Relaxed crystal structures

NaCo2(SeO4)2(OH)·H2O (Cm), relaxed in r2SCAN+U:
{"group": "Cm", "cell": {"a": 8.902, "b": 6.393, "c": 7.54, "beta": 114.96}, "sites": [["Na", "2a", -0.0005, 0, -0.0016], ["Co", "4b", 0.2475, 0.2471, 0.5017], ["H", "2a", 0.1824, 0, 0.7195], ["H", "2a", 0.8096, 0, 0.2727], ["H", "2a", 0.9807, 0, 0.4855], ["Se", "2a", 0.4112, 0, 0.2041], ["Se", "2a", 0.5885, 0, 0.7957], ["O", "2a", 0.149, 0, 0.5788], ["O", "2a", 0.2651, 0, 0.9845], ["O", "2a", 0.3178, 0, 0.3568], ["O", "2a", 0.6852, 0, 0.6461], ["O", "2a", 0.734, 0, 0.0163], ["O", "2a", 0.8462, 0, 0.4149], ["O", "4b", 0.028, 0.2877, 0.2472], ["O", "4b", 0.4725, 0.2127, 0.7512]]}

Li8CoO6 (P63cm), relaxed in r2SCAN+U:
{"group": "P6_3cm", "cell": {"a": 5.475, "c": 10.711}, "sites": [["Li", "4b", "1/3", "2/3", 0], ["Li", "6c", 0.3135, 0, 0.139], ["Li", "6c", 0.3912, 0, 0.7788], ["Co", "2a", 0, 0, 0.4106], ["O", "2a", 0, 0, 0.2395], ["O", "4b", "1/3", "2/3", 0.1902], ["O", "6c", 0.3123, 0, 0.9575]]}

Na2CoV2O7 (P-421m), relaxed in r2SCAN+U:
{"group": "P-42_1m", "cell": {"a": 8.265, "c": 5.069}, "sites": [["Na", "4e", 0.1646, 0.6646, 0.4938], ["Co", "2a", 0, 0, 0], ["V", "4e", 0.3548, 0.8548, 0.0787], ["O", "2c", 0, 0.5, 0.797], ["O", "4e", 0.3516, 0.8516, 0.7538], ["O", "8f", 0.0952, 0.1714, 0.7912]]}
